Relaxed structures: P63/mmc Pt2Si3(0001) on P42/mnm MgF2(110)

6 cells of Pt2Si3(0001) on 4 of MgF2(110), with [1-100] along [1-10]; the film is strained by +3.4% and −4.0% in the plane and +0.3% along its normal. The learned potential PET-MAD placed the film on the substrate, for up to three pairs of terminations. DFT then relaxed up to 6 Å on each side of the interface, with the rest of the substrate held and the rest of the film rigid, and the same atoms of each slab alone.

The interface (96 F, 48 Mg, 24 Pt and 36 Si atoms), relaxed in r2SCAN+rVV10:
204
Lattice="0 6.4861 0 -12.1067 0 0 0 0 44.8" pbc="T T F"
F -9.083 0.006 6.916
F -6.056 0.006 6.916
F -3.029 0.006 6.916
F -0.003 0.006 6.916
Mg -10.595 0.001 8.066
Mg -7.568 0.001 8.066
Mg -4.542 0.001 8.066
Mg -1.515 0.001 8.066
F -10.592 2.018 8.114
F -7.565 2.018 8.114
F -4.538 2.018 8.114
F -1.512 2.018 8.114
F -10.591 4.469 8.103
F -7.565 4.469 8.103
F -4.538 4.469 8.103
F -1.511 4.469 8.103
Mg -12.105 3.244 8.321
Mg -9.078 3.244 8.321
Mg -6.052 3.244 8.321
Mg -3.025 3.244 8.321
F -9.082 6.482 9.472
F -6.055 6.482 9.472
F -3.029 6.482 9.472
F -0.002 6.482 9.472
F -9.08 3.248 10.229
F -6.053 3.248 10.229
F -3.027 3.248 10.229
F 0 3.248 10.229
Mg -9.08 0 11.445
Mg -6.053 0 11.445
Mg -3.026 0 11.445
Mg 0 0 11.445
F -10.593 1.288 11.478
F -7.566 1.288 11.478
F -4.54 1.288 11.478
F -1.513 1.288 11.478
Mg -10.593 3.245 11.526
Mg -7.567 3.245 11.526
Mg -4.54 3.245 11.526
Mg -1.513 3.245 11.526
F -10.593 5.201 11.483
F -7.566 5.201 11.483
F -4.539 5.201 11.483
F -1.513 5.201 11.483
F -9.08 3.243 12.776
F -6.053 3.243 12.776
F -3.027 3.243 12.776
F 0 3.243 12.776
F -9.08 0 13.46
F -6.053 0 13.46
F -3.027 0 13.46
F 0 0 13.46
Mg -10.593 0 14.739
Mg -7.567 0 14.739
Mg -4.54 0 14.739
Mg -1.513 0 14.739
F -10.593 1.963 14.739
F -7.567 1.963 14.739
F -4.54 1.963 14.739
F -1.513 1.963 14.739
Mg -9.08 3.243 14.739
Mg -6.053 3.243 14.739
Mg -3.027 3.243 14.739
Mg 0 3.243 14.739
F -10.593 4.523 14.739
F -7.567 4.523 14.739
F -4.54 4.523 14.739
F -1.513 4.523 14.739
F -9.08 0 16.019
F -6.053 0 16.019
F -3.027 0 16.019
F 0 0 16.019
F -9.08 3.243 16.703
F -6.053 3.243 16.703
F -3.027 3.243 16.703
F 0 3.243 16.703
Mg -9.08 0 17.983
Mg -6.053 0 17.983
Mg -3.027 0 17.983
Mg 0 0 17.983
F -10.593 1.28 17.983
F -7.567 1.28 17.983
F -4.54 1.28 17.983
F -1.513 1.28 17.983
Mg -10.593 3.243 17.983
Mg -7.567 3.243 17.983
Mg -4.54 3.243 17.983
Mg -1.513 3.243 17.983
F -10.593 5.206 17.983
F -7.567 5.206 17.983
F -4.54 5.206 17.983
F -1.513 5.206 17.983
F -9.08 3.243 19.262
F -6.053 3.243 19.262
F -3.027 3.243 19.262
F 0 3.243 19.262
F -9.08 0 19.946
F -6.053 0 19.946
F -3.027 0 19.946
F 0 0 19.946
Mg -10.595 0.004 21.223
Mg -7.565 0.003 21.213
Mg -4.535 0.003 21.221
Mg -1.509 0.004 21.236
F -10.588 1.962 21.23
F -7.564 1.962 21.233
F -4.536 1.962 21.226
F -1.508 1.961 21.228
Mg -9.078 3.247 21.249
Mg -6.047 3.245 21.243
Mg -3.02 3.248 21.242
F -10.587 4.532 21.229
F -7.562 4.53 21.235
F -4.538 4.531 21.227
F -1.508 4.534 21.227
Mg -12.103 3.248 21.25
F -12.092 0.008 22.536
F -9.071 0.005 22.517
F -6.054 0.011 22.518
F -3.031 0.006 22.527
F -6.036 3.244 23.204
F -12.091 3.258 23.207
F -9.072 3.251 23.215
F -3.013 3.255 23.195
Mg -12.1 0.025 24.505
Mg -9.069 0.005 24.453
Mg -6.039 0.009 24.458
Mg -3.012 0.012 24.485
F -1.51 1.268 24.54
Mg -7.541 3.248 24.544
F -7.556 1.244 24.601
F -4.532 1.249 24.594
F -10.566 1.255 24.592
Mg -10.6 3.257 24.58
Mg -4.495 3.254 24.553
Mg -1.506 3.268 24.575
F -7.551 5.25 24.578
F -10.575 5.259 24.599
F -4.538 5.258 24.575
F -1.5 5.265 24.556
F -9.049 3.247 25.721
F -6.017 3.232 25.71
F -12.105 3.262 25.738
F -3.014 3.292 25.733
Pt -11.768 0.047 28.061
Pt -2.676 0.056 28.064
Pt -1.157 2.468 28.138
Pt -8.887 3.272 28.088
Pt -5.596 3.286 28.065
Pt -7.227 5.776 28.131
Si -3.529 2.238 28.542
Si -1.171 4.779 28.545
Si -9.629 5.503 28.526
Si -4.82 5.51 28.483
Si -7.228 1.622 28.624
Si -10.919 2.209 28.607
Si -9.16 3.102 30.347
Si -5.328 3.088 30.319
Si -1.199 2.925 30.396
Si -7.268 6.21 30.4
Si -11.368 6.308 30.355
Si -3.184 6.308 30.351
Pt -11.212 2.048 31.139
Pt -3.329 2.06 31.126
Pt -1.237 5.191 31.131
Pt -9.371 5.322 31.137
Pt -5.221 5.297 31.139
Pt -7.264 1.954 31.175
Si -1.105 1.055 32.346
Si -7.189 4.297 32.325
Si -11.204 4.325 32.428
Si -3.13 4.31 32.42
Si -9.134 1.079 32.502
Si -5.101 1.085 32.501
Pt -10.889 2.224 33.852
Pt -6.854 2.224 33.852
Pt -2.818 2.224 33.852
Pt -8.871 5.467 33.852
Pt -4.836 5.467 33.852
Pt -0.8 5.467 33.852
Si -8.872 3.221 34.714
Si -4.837 3.221 34.714
Si -0.801 3.221 34.714
Si -10.89 6.464 34.714
Si -6.854 6.464 34.714
Si -2.819 6.464 34.714
Si -10.896 2.187 36.257
Si -6.86 2.187 36.257
Si -2.825 2.187 36.257
Si -8.878 5.43 36.257
Si -4.843 5.43 36.257
Si -0.807 5.43 36.257
Pt -8.877 3.189 37.209
Pt -4.842 3.189 37.209
Pt -0.806 3.189 37.209
Pt -10.895 6.432 37.209
Pt -6.859 6.432 37.209
Pt -2.824 6.432 37.209
Si -8.877 0.953 38.018
Si -4.842 0.953 38.018
Si -0.806 0.953 38.018
Si -10.895 4.196 38.018
Si -6.86 4.196 38.018
Si -2.824 4.196 38.018

The strained slab of P63/mmc Pt2Si3(0001) alone (24 Pt and 36 Si atoms), relaxed in r2SCAN+rVV10:
60
Lattice="0 6.4861 0 -12.1067 0 0 0 0 23.04" pbc="T T F"
Pt -11.683 0.047 6.555
Pt -2.64 0.046 6.564
Pt -1.108 2.449 6.605
Pt -8.693 3.289 6.564
Pt -5.629 3.29 6.555
Pt -7.161 5.692 6.605
Si -7.161 1.525 7.032
Si -10.809 2.231 6.981
Si -3.516 2.233 6.99
Si -1.107 4.768 7.032
Si -9.57 5.476 6.99
Si -4.755 5.474 6.98
Si -9.125 3.038 8.826
Si -5.266 3.036 8.822
Si -11.319 6.279 8.822
Si -3.072 6.281 8.826
Si -1.144 2.9 8.87
Si -7.197 6.143 8.87
Pt -7.204 1.903 9.608
Pt -11.158 2.019 9.579
Pt -3.257 2.026 9.576
Pt -1.151 5.146 9.608
Pt -9.311 5.269 9.576
Pt -5.105 5.262 9.579
Si -1.087 1.04 10.867
Si -7.141 4.283 10.867
Si -9.144 1.054 11.008
Si -5.106 1.059 11.015
Si -11.16 4.302 11.015
Si -3.091 4.297 11.008
Pt -11.078 2.114 12.313
Pt -7.043 2.114 12.313
Pt -3.007 2.114 12.313
Pt -9.06 5.357 12.313
Pt -5.025 5.357 12.313
Pt -0.989 5.357 12.313
Si -9.061 3.111 13.175
Si -5.025 3.111 13.175
Si -0.99 3.111 13.175
Si -11.079 6.354 13.175
Si -7.043 6.354 13.175
Si -3.008 6.354 13.175
Si -11.085 2.077 14.718
Si -7.049 2.077 14.718
Si -3.014 2.077 14.718
Si -9.067 5.32 14.718
Si -5.032 5.32 14.718
Si -0.996 5.32 14.718
Pt -9.066 3.079 15.67
Pt -5.031 3.079 15.67
Pt -0.995 3.079 15.67
Pt -11.084 6.322 15.67
Pt -7.048 6.322 15.67
Pt -3.013 6.322 15.67
Si -9.066 0.843 16.479
Si -5.031 0.843 16.479
Si -0.995 0.843 16.479
Si -11.084 4.086 16.479
Si -7.049 4.086 16.479
Si -3.013 4.086 16.479

The interface (96 F, 48 Mg, 24 Pt and 36 Si atoms), relaxed in r2SCAN+rVV10:
204
Lattice="0 6.4861 0 -12.1067 0 0 0 0 44.8" pbc="T T F"
F -9.083 0.006 7.05
F -6.056 0.006 7.05
F -3.029 0.006 7.05
F -0.003 0.006 7.05
Mg -10.595 0.001 8.201
Mg -7.568 0.001 8.201
Mg -4.542 0.001 8.201
Mg -1.515 0.001 8.201
F -10.592 2.018 8.249
F -7.565 2.018 8.249
F -4.538 2.018 8.249
F -1.512 2.018 8.249
F -10.591 4.469 8.238
F -7.565 4.469 8.238
F -4.538 4.469 8.238
F -1.511 4.469 8.238
Mg -12.105 3.244 8.456
Mg -9.078 3.244 8.456
Mg -6.052 3.244 8.456
Mg -3.025 3.244 8.456
F -9.082 6.482 9.607
F -6.055 6.482 9.607
F -3.029 6.482 9.607
F -0.002 6.482 9.607
F -9.08 3.248 10.363
F -6.053 3.248 10.363
F -3.027 3.248 10.363
F 0 3.248 10.363
Mg -9.08 0 11.58
Mg -6.053 0 11.58
Mg -3.026 0 11.58
Mg 0 0 11.58
F -10.593 1.288 11.613
F -7.566 1.288 11.613
F -4.54 1.288 11.613
F -1.513 1.288 11.613
F -10.593 5.201 11.618
F -7.566 5.201 11.618
F -4.539 5.201 11.618
F -1.513 5.201 11.618
Mg -10.593 3.245 11.66
Mg -7.567 3.245 11.66
Mg -4.54 3.245 11.66
Mg -1.513 3.245 11.66
F -9.08 3.243 12.911
F -6.053 3.243 12.911
F -3.027 3.243 12.911
F 0 3.243 12.911
F -9.08 0 13.595
F -6.053 0 13.595
F -3.027 0 13.595
F 0 0 13.595
Mg -10.593 0 14.874
Mg -7.567 0 14.874
Mg -4.54 0 14.874
Mg -1.513 0 14.874
F -10.593 1.963 14.874
F -7.567 1.963 14.874
F -4.54 1.963 14.874
F -1.513 1.963 14.874
Mg -9.08 3.243 14.874
Mg -6.053 3.243 14.874
Mg -3.027 3.243 14.874
Mg 0 3.243 14.874
F -10.593 4.523 14.874
F -7.567 4.523 14.874
F -4.54 4.523 14.874
F -1.513 4.523 14.874
F -9.08 0 16.154
F -6.053 0 16.154
F -3.027 0 16.154
F 0 0 16.154
F -9.08 3.243 16.838
F -6.053 3.243 16.838
F -3.027 3.243 16.838
F 0 3.243 16.838
Mg -9.08 0 18.117
Mg -6.053 0 18.117
Mg -3.027 0 18.117
Mg 0 0 18.117
F -10.593 1.28 18.117
F -7.567 1.28 18.117
F -4.54 1.28 18.117
F -1.513 1.28 18.117
Mg -10.593 3.243 18.117
Mg -7.567 3.243 18.117
Mg -4.54 3.243 18.117
Mg -1.513 3.243 18.117
F -10.593 5.206 18.117
F -7.567 5.206 18.117
F -4.54 5.206 18.117
F -1.513 5.206 18.117
F -9.08 3.243 19.397
F -6.053 3.243 19.397
F -3.027 3.243 19.397
F 0 3.243 19.397
F -9.08 0 20.081
F -6.053 0 20.081
F -3.027 0 20.081
F 0 0 20.081
Mg 0 3.255 21.316
F -10.579 4.531 21.332
F -1.528 4.531 21.333
Mg -10.594 0.003 21.396
Mg -7.568 0.002 21.364
Mg -4.539 0.002 21.364
Mg -1.512 0.003 21.396
F -10.583 1.967 21.371
F -7.562 1.967 21.391
F -4.545 1.967 21.39
F -1.523 1.967 21.37
Mg -6.053 3.247 21.396
Mg -9.075 3.252 21.361
Mg -3.032 3.252 21.361
F -7.555 4.527 21.367
F -4.552 4.527 21.368
F -6.053 0.005 22.67
F -9.05 6.47 22.675
F -3.056 6.467 22.676
F 0 6.466 22.686
F 0 3.322 23.223
F -9.06 3.301 23.335
F -3.046 3.303 23.335
F -6.053 3.289 23.413
F -10.55 1.284 24.523
F -1.556 1.284 24.525
Mg -10.646 3.261 24.532
Mg -1.46 3.261 24.532
Mg -6.053 0.055 24.627
Mg -9.076 0.035 24.67
Mg -3.03 0.034 24.671
Mg 0 0.053 24.722
F -7.551 1.323 24.659
F -4.555 1.323 24.66
Mg -7.62 3.285 24.677
Mg -4.486 3.285 24.677
F -10.565 5.243 24.684
F -7.542 5.25 24.71
F -4.565 5.25 24.709
F -1.541 5.244 24.682
F 0 3.096 25.706
F -9.246 3.218 25.899
F -2.86 3.215 25.899
F -6.053 3.299 25.966
Si -12.105 0.006 27.546
Si -8.082 6.455 27.711
Si -4.021 6.455 27.71
Si -10.003 3.24 27.791
Si -6.052 3.248 27.836
Si -2.102 3.24 27.791
Pt -10.091 1.001 28.619
Pt -6.052 1.002 28.602
Pt -2.014 1.001 28.619
Pt 0 4.259 28.611
Pt -8.047 4.262 28.722
Pt -4.058 4.262 28.723
Si -12.105 1.976 29.514
Si -8.067 1.978 29.55
Si -4.037 1.978 29.55
Si -10.102 5.26 29.555
Si -6.053 5.281 29.62
Si -2.003 5.26 29.555
Si -10.088 0.933 31.105
Si -6.047 0.937 31.114
Si -2.006 0.933 31.105
Si -12.101 4.166 31.075
Si -8.067 4.181 31.165
Si -4.03 4.181 31.165
Pt -12.099 1.919 31.961
Pt -8.068 1.908 31.977
Pt -4.022 1.907 31.977
Pt -10.106 5.173 31.984
Pt -6.047 5.179 32.026
Pt -1.987 5.172 31.984
Si -10.091 2.935 33.349
Si -6.056 2.935 33.349
Si -2.02 2.935 33.349
Si -8.074 6.179 33.349
Si -4.038 6.179 33.349
Si -0.003 6.179 33.349
Pt -8.079 1.927 34.712
Pt -4.044 1.927 34.712
Pt -0.008 1.927 34.712
Pt -10.097 5.17 34.712
Pt -6.062 5.17 34.712
Pt -2.026 5.17 34.712
Si -10.097 0.927 35.466
Si -6.061 0.927 35.466
Si -2.026 0.927 35.466
Si -8.079 4.17 35.466
Si -4.044 4.17 35.466
Si -0.008 4.17 35.466
Si -8.083 1.92 37.202
Si -4.048 1.92 37.202
Si -0.012 1.92 37.202
Si -10.101 5.163 37.202
Si -6.065 5.163 37.202
Si -2.03 5.163 37.202
Pt -10.1 0.927 37.798
Pt -6.064 0.927 37.798
Pt -2.029 0.927 37.798
Pt -8.082 4.17 37.798
Pt -4.047 4.17 37.798
Pt -0.011 4.17 37.798

The strained slab of P63/mmc Pt2Si3(0001) alone (24 Pt and 36 Si atoms), relaxed in r2SCAN+rVV10:
60
Lattice="0 6.4861 0 -12.1067 0 0 0 0 23.04" pbc="T T F"
Si -12.101 0.008 6.593
Si -8.066 0.008 6.593
Si -4.03 0.008 6.593
Si -10.084 3.251 6.593
Si -6.048 3.251 6.593
Si -2.013 3.251 6.593
Pt -10.084 1.024 7.356
Pt -6.048 1.024 7.356
Pt -2.013 1.024 7.356
Pt -12.102 4.267 7.356
Pt -8.066 4.267 7.356
Pt -4.031 4.267 7.356
Si -12.102 2.032 8.292
Si -8.066 2.032 8.292
Si -4.03 2.032 8.292
Si -10.084 5.275 8.292
Si -6.048 5.275 8.292
Si -2.013 5.275 8.292
Si -10.079 0.99 9.868
Si -6.044 0.99 9.868
Si -2.008 0.99 9.868
Si -12.097 4.233 9.868
Si -8.061 4.233 9.868
Si -4.026 4.233 9.868
Pt -12.095 1.985 10.685
Pt -8.06 1.985 10.685
Pt -4.024 1.985 10.685
Pt -10.078 5.228 10.685
Pt -6.042 5.228 10.685
Pt -2.006 5.228 10.685
Si -10.089 3.011 12.054
Si -6.054 3.011 12.054
Si -2.018 3.011 12.054
Si -8.072 6.254 12.054
Si -4.036 6.254 12.054
Si -0.001 6.254 12.054
Pt -8.077 2.002 13.418
Pt -4.042 2.002 13.418
Pt -0.006 2.002 13.418
Pt -10.095 5.246 13.418
Pt -6.06 5.246 13.418
Pt -2.024 5.246 13.418
Si -10.095 1.002 14.172
Si -6.059 1.002 14.172
Si -2.024 1.002 14.172
Si -8.077 4.245 14.172
Si -4.042 4.245 14.172
Si -0.006 4.245 14.172
Si -8.081 1.996 15.907
Si -4.045 1.996 15.907
Si -0.01 1.996 15.907
Si -10.099 5.239 15.907
Si -6.063 5.239 15.907
Si -2.028 5.239 15.907
Pt -10.098 1.002 16.504
Pt -6.062 1.002 16.504
Pt -2.027 1.002 16.504
Pt -8.08 4.245 16.504
Pt -4.044 4.245 16.504
Pt -0.009 4.245 16.504

The interface (96 F, 48 Mg, 24 Pt and 36 Si atoms), relaxed in r2SCAN+rVV10:
204
Lattice="0 6.4861 0 -12.1067 0 0 0 0 44.8" pbc="T T F"
F -9.083 0.006 6.905
F -6.056 0.006 6.905
F -3.029 0.006 6.905
F -0.003 0.006 6.905
Mg -10.595 0.001 8.055
Mg -7.568 0.001 8.055
Mg -4.542 0.001 8.055
Mg -1.515 0.001 8.055
F -10.592 2.018 8.103
F -7.565 2.018 8.103
F -4.538 2.018 8.103
F -1.512 2.018 8.103
F -10.591 4.469 8.092
F -7.565 4.469 8.092
F -4.538 4.469 8.092
F -1.511 4.469 8.092
Mg -12.105 3.244 8.31
Mg -9.078 3.244 8.31
Mg -6.052 3.244 8.31
Mg -3.025 3.244 8.31
F -9.082 6.482 9.461
F -6.055 6.482 9.461
F -3.029 6.482 9.461
F -0.002 6.482 9.461
F -9.08 3.248 10.218
F -6.053 3.248 10.218
F -3.027 3.248 10.218
F 0 3.248 10.218
Mg -9.08 0 11.434
Mg -6.053 0 11.434
Mg -3.026 0 11.434
Mg 0 0 11.434
F -10.593 1.288 11.467
F -7.566 1.288 11.467
F -4.54 1.288 11.467
F -1.513 1.288 11.467
Mg -10.593 3.245 11.515
Mg -7.567 3.245 11.515
Mg -4.54 3.245 11.515
Mg -1.513 3.245 11.515
F -10.593 5.201 11.472
F -7.566 5.201 11.472
F -4.539 5.201 11.472
F -1.513 5.201 11.472
F -9.08 3.243 12.765
F -6.053 3.243 12.765
F -3.027 3.243 12.765
F 0 3.243 12.765
F -9.08 0 13.449
F -6.053 0 13.449
F -3.027 0 13.449
F 0 0 13.449
Mg -10.593 0 14.728
Mg -7.567 0 14.728
Mg -4.54 0 14.728
Mg -1.513 0 14.728
F -10.593 1.963 14.728
F -7.567 1.963 14.728
F -4.54 1.963 14.728
F -1.513 1.963 14.728
Mg -9.08 3.243 14.728
Mg -6.053 3.243 14.728
Mg -3.027 3.243 14.728
Mg 0 3.243 14.728
F -10.593 4.523 14.728
F -7.567 4.523 14.728
F -4.54 4.523 14.728
F -1.513 4.523 14.728
F -9.08 0 16.008
F -6.053 0 16.008
F -3.027 0 16.008
F 0 0 16.008
F -9.08 3.243 16.692
F -6.053 3.243 16.692
F -3.027 3.243 16.692
F 0 3.243 16.692
Mg -9.08 0 17.971
Mg -6.053 0 17.971
Mg -3.027 0 17.971
Mg 0 0 17.971
F -10.593 1.28 17.971
F -7.567 1.28 17.971
F -4.54 1.28 17.971
F -1.513 1.28 17.971
Mg -10.593 3.243 17.971
Mg -7.567 3.243 17.971
Mg -4.54 3.243 17.971
Mg -1.513 3.243 17.971
F -10.593 5.206 17.971
F -7.567 5.206 17.971
F -4.54 5.206 17.971
F -1.513 5.206 17.971
F -9.08 3.243 19.251
F -6.053 3.243 19.251
F -3.027 3.243 19.251
F 0 3.243 19.251
F -9.08 0 19.935
F -6.053 0 19.935
F -3.027 0 19.935
F 0 0 19.935
Mg -10.594 0.007 21.248
Mg -7.567 0.008 21.203
Mg -4.546 0.007 21.209
Mg -1.506 0.007 21.24
F -10.569 1.968 21.219
F -7.562 1.969 21.229
F -4.566 1.967 21.21
F -1.518 1.962 21.169
Mg -3.028 3.242 21.19
Mg -0.001 3.241 21.197
F -10.578 4.528 21.248
F -4.559 4.53 21.242
F -1.516 4.532 21.209
Mg -9.073 3.247 21.258
Mg -6.06 3.247 21.253
F -7.562 4.53 21.253
F -12.099 0.046 22.529
F -9.029 0.019 22.526
F -6.077 0.018 22.53
F -3.06 0.038 22.493
F -3.044 3.192 23.111
F -0.014 3.189 23.122
F -9.024 3.219 23.276
F -6.085 3.217 23.282
F -1.537 5.239 24.337
Mg -1.528 3.263 24.434
F -10.546 5.199 24.357
Mg -3.019 6.474 24.445
F -10.53 1.28 24.495
F -1.555 1.269 24.521
Mg -10.671 3.242 24.457
Mg -4.467 3.236 24.463
F -4.567 5.226 24.479
Mg -9.097 6.462 24.488
Mg -6.05 6.472 24.484
F -4.556 1.243 24.583
Mg -7.566 3.223 24.637
Mg 0 6.477 24.566
F -7.567 1.243 24.689
F -7.557 5.204 24.651
F -2.999 3.378 25.618
F -0.055 3.357 25.631
F -5.899 3.22 25.859
F -9.22 3.322 25.862
Si -11.773 6.393 27.259
Si -5.49 3.221 27.708
Si -9.466 3.396 27.718
Si -3.479 6.423 27.814
Si -7.523 0.124 27.891
Si -1.296 3.035 27.885
Pt -9.677 5.713 28.364
Pt -11.312 2.01 28.492
Pt -3.426 2.171 28.514
Pt -1.478 5.289 28.511
Pt -5.52 5.451 28.48
Pt -7.484 2.371 28.578
Si -11.51 4.345 29.398
Si -1.406 1.047 29.553
Si -5.607 1.225 29.746
Si -7.755 4.564 29.749
Si -3.647 4.468 29.868
Si -9.791 1.15 30.137
Pt -11.952 2.216 31.217
Pt -7.906 2.207 31.249
Pt -3.926 2.34 31.225
Pt -9.895 5.373 31.174
Pt -5.904 5.537 31.211
Pt -1.867 5.606 31.235
Si -3.862 0.073 32.078
Si -9.918 3.186 32.099
Si -5.909 3.29 32.091
Si -1.825 3.299 32.056
Si -11.886 6.452 32.067
Si -7.9 6.461 32.08
Si -11.871 2.232 33.622
Si -7.835 2.232 33.622
Si -3.799 2.232 33.622
Si -9.853 5.475 33.622
Si -5.817 5.475 33.622
Si -1.782 5.475 33.622
Pt -9.854 3.227 34.488
Pt -5.818 3.227 34.488
Pt -1.783 3.227 34.488
Pt -11.872 6.47 34.488
Pt -7.836 6.47 34.488
Pt -3.8 6.47 34.488
Si -9.844 1.041 35.945
Si -5.808 1.041 35.945
Si -1.773 1.041 35.945
Si -11.862 4.284 35.945
Si -7.826 4.284 35.945
Si -3.791 4.284 35.945
Pt -11.859 0.061 37.215
Pt -7.824 0.061 37.215
Pt -3.788 0.061 37.215
Pt -9.842 3.304 37.215
Pt -5.806 3.304 37.215
Pt -1.771 3.304 37.215
Si -11.86 2.302 37.901
Si -7.824 2.302 37.901
Si -3.789 2.302 37.901
Si -9.842 5.545 37.901
Si -5.806 5.545 37.901
Si -1.771 5.545 37.901

The strained slab of P63/mmc Pt2Si3(0001) alone (24 Pt and 36 Si atoms), relaxed in r2SCAN+rVV10:
60
Lattice="0 6.4861 0 -12.1067 0 0 0 0 24" pbc="T T F"
Si -9.328 3.105 6.977
Si -5.293 3.104 6.976
Si -1.257 3.106 6.977
Si -11.344 6.349 6.977
Si -7.309 6.347 6.976
Si -3.274 6.348 6.976
Pt -11.326 2.098 7.647
Pt -7.29 2.096 7.647
Pt -3.254 2.098 7.647
Pt -9.307 5.34 7.647
Pt -5.272 5.34 7.647
Pt -1.236 5.342 7.647
Si -9.418 1.1 8.856
Si -5.382 1.099 8.854
Si -1.347 1.1 8.856
Si -11.435 4.343 8.855
Si -7.399 4.342 8.854
Si -3.364 4.342 8.854
Pt -11.878 2.291 10.357
Pt -7.842 2.292 10.357
Pt -3.807 2.29 10.357
Pt -9.861 5.535 10.357
Pt -5.825 5.534 10.357
Pt -1.79 5.534 10.357
Si -11.84 0.034 11.226
Si -7.803 0.034 11.226
Si -3.768 0.033 11.226
Si -9.821 3.277 11.226
Si -5.785 3.276 11.226
Si -1.75 3.276 11.226
Si -11.781 2.243 12.762
Si -7.745 2.243 12.762
Si -3.71 2.243 12.762
Si -9.763 5.486 12.762
Si -5.728 5.486 12.762
Si -1.692 5.486 12.762
Pt -9.764 3.238 13.628
Pt -5.729 3.238 13.628
Pt -1.693 3.238 13.628
Pt -11.782 6.481 13.628
Pt -7.747 6.481 13.628
Pt -3.711 6.481 13.628
Si -9.755 1.052 15.085
Si -5.719 1.052 15.085
Si -1.683 1.052 15.085
Si -11.772 4.295 15.085
Si -7.737 4.295 15.085
Si -3.701 4.295 15.085
Pt -11.77 0.072 16.355
Pt -7.734 0.072 16.355
Pt -3.699 0.072 16.355
Pt -9.752 3.315 16.355
Pt -5.717 3.315 16.355
Pt -1.681 3.315 16.355
Si -11.77 2.313 17.041
Si -7.735 2.313 17.041
Si -3.699 2.313 17.041
Si -9.753 5.556 17.041
Si -5.717 5.556 17.041
Si -1.681 5.556 17.041
